Relaxed structures: P42/mnm MgF2(100) on P4/nmm PrSF(001)

6 cells of MgF2(100) on 5 of PrSF(001), with [010] along [120]; the film is strained by −2.2% and −3.2% in the plane and +3.1% along its normal. The learned potential PET-MAD placed the film on the substrate, for up to three pairs of terminations. DFT then relaxed up to 6 Å on each side of the interface, with the rest of the substrate held and the rest of the film rigid, and the same atoms of each slab alone.

The interface (126 F, 48 Mg, 30 Pr and 30 S atoms), relaxed in r2SCAN+rVV10:
234
Lattice="3.9719 7.9439 0 -7.9439 3.9719 0 0 0 53.76" pbc="T T F"
S -5.953 3.972 7.264
S -1.981 3.972 7.264
S -5.953 7.944 7.264
S -1.981 7.944 7.264
S 1.99 7.944 7.264
Pr 0.005 1.981 8.194
Pr -3.967 5.952 8.194
Pr 0.005 5.952 8.194
Pr -3.967 9.924 8.194
Pr 0.005 9.924 8.194
F -1.983 1.982 9.837
F -3.966 3.967 9.839
F 0.006 3.968 9.839
F -5.955 5.954 9.837
F -1.983 5.954 9.837
F 1.989 5.954 9.837
F -3.966 7.939 9.839
F 0.006 7.939 9.839
F -1.983 9.926 9.837
F -3.966 11.911 9.839
Pr -5.957 3.97 11.465
Pr -1.985 3.97 11.465
Pr -5.957 7.942 11.465
Pr -1.985 7.942 11.465
Pr 1.987 7.942 11.465
S -3.972 1.986 12.333
S 0 1.986 12.333
S -3.972 5.958 12.333
S 0 5.958 12.333
S -3.972 9.93 12.333
S -5.958 3.972 14.407
S -1.986 3.972 14.407
S 1.986 3.972 14.407
S -1.986 7.944 14.407
S 1.986 7.944 14.407
Pr -3.972 1.986 15.253
Pr 0 1.986 15.253
Pr -3.972 5.958 15.253
Pr 0 5.958 15.253
Pr -3.972 9.93 15.253
F 0 0 16.834
F -1.986 1.986 16.834
F -3.972 3.972 16.834
F 0 3.972 16.834
F -5.958 5.958 16.834
F -1.986 5.958 16.834
F 1.986 5.958 16.834
F -3.972 7.944 16.834
F 0 7.944 16.834
F -1.986 9.93 16.834
Pr -5.958 3.972 18.416
Pr -1.986 3.972 18.416
Pr 1.986 3.972 18.416
Pr -1.986 7.944 18.416
Pr 1.986 7.944 18.416
S -3.972 1.986 19.262
S 0 1.986 19.262
S -3.972 5.958 19.262
S 0 5.958 19.262
S -3.972 9.93 19.262
S -5.958 3.972 21.335
S -1.986 3.972 21.335
S 1.986 3.972 21.335
S -1.986 7.944 21.335
S 1.986 7.944 21.335
Pr 0.026 1.995 22.23
Pr -3.985 5.948 22.186
Pr 0.003 5.945 22.153
Pr -3.975 9.937 22.184
Pr -0.012 9.923 22.197
F -1.995 1.998 23.718
F -5.907 5.968 23.745
F 0.001 7.819 23.744
F -2.014 9.924 23.722
F -3.983 3.974 23.783
F -0.002 4.111 23.808
F -1.994 5.934 23.835
F 1.975 5.94 23.845
F -3.999 7.934 23.78
F -3.953 11.891 23.76
Pr -2.032 3.939 25.345
Pr -2.007 7.929 25.28
Pr 1.997 7.955 25.317
Pr -5.933 3.948 25.468
Pr -5.908 7.989 25.453
S 0.051 2.092 25.934
S -0.036 9.768 26.061
S -3.882 9.95 26.216
S -4.067 5.913 26.34
S -0.016 6.066 26.624
F -1.874 3.169 27.619
F -2.404 7.824 27.673
F 2.243 8.076 27.68
F -7.036 4.416 27.925
F -5.572 8.536 27.946
F -4.673 3.556 28.119
Mg -0.503 1.759 28.379
Mg -3.716 8.917 28.645
Mg 1.699 6.322 28.654
Mg -0.991 7.688 28.881
Mg -3.006 3.68 29.028
Mg -5.584 4.986 28.96
F -6.68 6.462 29.515
F -4.537 10.401 29.611
F 0.706 7.729 29.672
F -1.971 9.166 29.68
F -3.847 5.24 29.762
F -1.316 3.737 29.89
F -0.977 1.079 30.174
F 1.021 5.195 30.204
F -1.593 6.473 30.247
F -4.237 7.776 30.199
F -3.602 2.403 30.316
F -6.181 3.874 30.44
Mg -6.034 7.615 31.049
Mg -0.681 4.954 31.192
Mg -3.328 6.355 31.231
Mg 1.313 8.902 31.197
Mg -1.371 10.242 31.215
Mg -4 11.561 31.156
F -5.112 6.133 32.03
F 0.253 3.48 32.092
F -2.437 4.846 32.118
F 2.212 7.421 32.061
F -0.451 8.728 32.061
F -3.11 10.071 32.075
F -5.408 8.766 32.613
F -2.1 2.141 32.654
F -4.745 3.448 32.687
F -7.421 4.779 32.668
F -0.114 6.126 32.659
F -2.757 7.465 32.677
Mg -0.361 2.317 33.562
Mg -3.009 3.641 33.562
Mg -5.657 4.965 33.562
Mg 1.625 6.289 33.562
Mg -1.023 7.613 33.562
Mg -3.671 8.937 33.562
F -1.274 3.799 34.463
F -3.922 5.123 34.463
F -6.57 6.447 34.463
F 0.712 7.771 34.463
F -1.936 9.095 34.463
F -4.584 10.419 34.463
F -0.945 1.152 35.024
F -3.593 2.476 35.024
F -6.241 3.8 35.024
F 1.041 5.124 35.024
F -1.607 6.448 35.024
F -4.255 7.772 35.024
Mg -0.694 4.966 35.926
Mg -3.342 6.29 35.926
Mg -5.99 7.614 35.926
Mg 1.292 8.938 35.926
Mg -1.356 10.262 35.926
Mg -4.004 11.586 35.926
F 0.219 3.486 36.83
F -2.429 4.81 36.83
F -5.077 6.134 36.83
F 2.205 7.458 36.83
F -0.443 8.782 36.83
F -3.091 10.106 36.83
F -2.097 2.158 37.39
F -4.745 3.482 37.39
F -7.393 4.806 37.39
F -0.112 6.13 37.39
F -2.759 7.454 37.39
F -5.407 8.778 37.39
Mg -0.361 2.317 38.291
Mg -3.009 3.641 38.291
Mg -5.657 4.965 38.291
Mg 1.625 6.289 38.291
Mg -1.023 7.613 38.291
Mg -3.671 8.937 38.291
F -1.274 3.799 39.192
F -3.922 5.123 39.192
F -6.57 6.447 39.192
F 0.712 7.771 39.192
F -1.936 9.095 39.192
F -4.584 10.419 39.192
F -0.945 1.152 39.753
F -3.593 2.476 39.753
F -6.241 3.8 39.753
F 1.041 5.124 39.753
F -1.607 6.448 39.753
F -4.255 7.772 39.753
Mg -0.694 4.966 40.655
Mg -3.342 6.29 40.655
Mg -5.99 7.614 40.655
Mg 1.292 8.938 40.655
Mg -1.356 10.262 40.655
Mg -4.004 11.586 40.655
F 0.204 3.453 41.533
F -2.444 4.777 41.533
F -5.092 6.101 41.533
F 2.19 7.425 41.533
F -0.458 8.749 41.533
F -3.106 10.073 41.533
F -2.114 2.125 42.166
F -4.762 3.449 42.166
F -7.41 4.773 42.166
F -0.128 6.097 42.166
F -2.776 7.421 42.166
F -5.424 8.745 42.166
Mg -0.36 2.323 43.033
Mg -3.008 3.647 43.033
Mg -5.656 4.971 43.033
Mg 1.626 6.295 43.033
Mg -1.022 7.619 43.033
Mg -3.67 8.943 43.033
F -1.241 3.868 43.88
F -3.889 5.192 43.88
F -6.537 6.516 43.88
F 0.745 7.84 43.88
F -1.903 9.164 43.88
F -4.551 10.488 43.88
F -0.889 1.265 44.609
F -3.537 2.589 44.609
F -6.185 3.913 44.609
F 1.097 5.237 44.609
F -1.551 6.561 44.609
F -4.199 7.885 44.609
Mg -0.714 4.924 45.426
Mg -3.362 6.248 45.426
Mg -6.01 7.572 45.426
Mg 1.272 8.896 45.426
Mg -1.376 10.22 45.426
Mg -4.024 11.544 45.426
F 0.318 3.678 46.402
F -2.33 5.002 46.402
F -4.978 6.326 46.402
F 2.304 7.65 46.402
F -0.344 8.974 46.402
F -2.992 10.298 46.402

The strained slab of P42/mnm MgF2(100) alone (96 F and 48 Mg atoms), relaxed in r2SCAN+rVV10:
144
Lattice="3.9719 7.9439 0 -7.9439 3.9719 0 0 0 32" pbc="T T F"
F -2.013 2.306 6.726
F -4.662 3.629 6.726
F -7.309 4.954 6.726
F -0.028 6.276 6.727
F -2.676 7.601 6.726
F -5.324 8.925 6.726
Mg -0.389 2.244 7.68
Mg -3.037 3.568 7.68
Mg -5.685 4.892 7.679
Mg 1.597 6.216 7.68
Mg -1.051 7.54 7.68
Mg -3.699 8.863 7.68
F -1.225 3.882 8.496
F -3.873 5.206 8.496
F -6.521 6.53 8.496
F 0.76 7.853 8.496
F -1.887 9.178 8.496
F -4.535 10.501 8.496
F -0.916 1.19 9.227
F -3.564 2.514 9.228
F -6.212 3.837 9.227
F 1.07 5.162 9.228
F -1.578 6.486 9.228
F -4.226 7.81 9.228
Mg -0.696 4.94 10.066
Mg -3.344 6.264 10.066
Mg -5.992 7.588 10.066
Mg 1.29 8.912 10.066
Mg -1.358 10.236 10.066
Mg -4.006 11.56 10.066
F 0.198 3.419 10.941
F -2.45 4.743 10.941
F -5.098 6.067 10.941
F 2.184 7.391 10.94
F -0.464 8.715 10.94
F -3.112 10.039 10.94
F -2.119 2.097 11.575
F -4.766 3.421 11.575
F -7.415 4.745 11.575
F -0.133 6.068 11.575
F -2.781 7.393 11.575
F -5.428 8.716 11.575
Mg -0.369 2.285 12.453
Mg -3.017 3.609 12.453
Mg -5.665 4.933 12.453
Mg 1.617 6.257 12.453
Mg -1.031 7.581 12.453
Mg -3.679 8.905 12.453
F -1.282 3.767 13.354
F -3.93 5.091 13.354
F -6.578 6.415 13.354
F 0.704 7.739 13.354
F -1.944 9.063 13.354
F -4.592 10.387 13.354
F -0.953 1.12 13.915
F -3.601 2.444 13.915
F -6.249 3.768 13.915
F 1.033 5.092 13.915
F -1.615 6.416 13.915
F -4.263 7.74 13.915
Mg -0.702 4.934 14.817
Mg -3.35 6.258 14.817
Mg -5.998 7.582 14.817
Mg 1.284 8.906 14.817
Mg -1.364 10.23 14.817
Mg -4.012 11.554 14.817
F 0.211 3.455 15.721
F -2.437 4.779 15.721
F -5.085 6.103 15.721
F 2.197 7.427 15.721
F -0.451 8.751 15.721
F -3.099 10.075 15.721
F -2.105 2.126 16.281
F -4.753 3.45 16.281
F -7.401 4.774 16.281
F -0.12 6.098 16.281
F -2.767 7.422 16.281
F -5.415 8.746 16.281
Mg -0.369 2.285 17.182
Mg -3.017 3.609 17.182
Mg -5.665 4.933 17.182
Mg 1.617 6.257 17.182
Mg -1.031 7.581 17.182
Mg -3.679 8.905 17.182
F -1.282 3.767 18.083
F -3.93 5.091 18.083
F -6.578 6.415 18.083
F 0.704 7.739 18.083
F -1.944 9.063 18.083
F -4.592 10.387 18.083
F -0.953 1.12 18.644
F -3.601 2.444 18.644
F -6.249 3.768 18.644
F 1.033 5.092 18.644
F -1.615 6.416 18.644
F -4.263 7.74 18.644
Mg -0.702 4.934 19.546
Mg -3.35 6.258 19.546
Mg -5.998 7.582 19.546
Mg 1.284 8.906 19.546
Mg -1.364 10.23 19.546
Mg -4.012 11.554 19.546
F 0.196 3.421 20.424
F -2.452 4.745 20.424
F -5.1 6.069 20.424
F 2.182 7.393 20.424
F -0.466 8.717 20.424
F -3.114 10.041 20.424
F -2.122 2.094 21.057
F -4.77 3.418 21.057
F -7.418 4.742 21.057
F -0.136 6.066 21.057
F -2.784 7.39 21.057
F -5.432 8.713 21.057
Mg -0.368 2.291 21.924
Mg -3.016 3.615 21.924
Mg -5.664 4.939 21.924
Mg 1.618 6.263 21.924
Mg -1.03 7.587 21.924
Mg -3.678 8.911 21.924
F -1.249 3.837 22.771
F -3.897 5.161 22.771
F -6.545 6.485 22.771
F 0.737 7.809 22.771
F -1.911 9.133 22.771
F -4.559 10.457 22.771
F -0.897 1.233 23.5
F -3.545 2.557 23.5
F -6.193 3.881 23.5
F 1.089 5.205 23.5
F -1.559 6.529 23.5
F -4.207 7.853 23.5
Mg -0.722 4.893 24.317
Mg -3.37 6.217 24.317
Mg -6.018 7.541 24.317
Mg 1.264 8.865 24.317
Mg -1.384 10.188 24.317
Mg -4.032 11.513 24.317
F 0.31 3.646 25.293
F -2.338 4.97 25.293
F -4.986 6.294 25.293
F 2.296 7.618 25.293
F -0.352 8.942 25.293
F -3 10.266 25.293
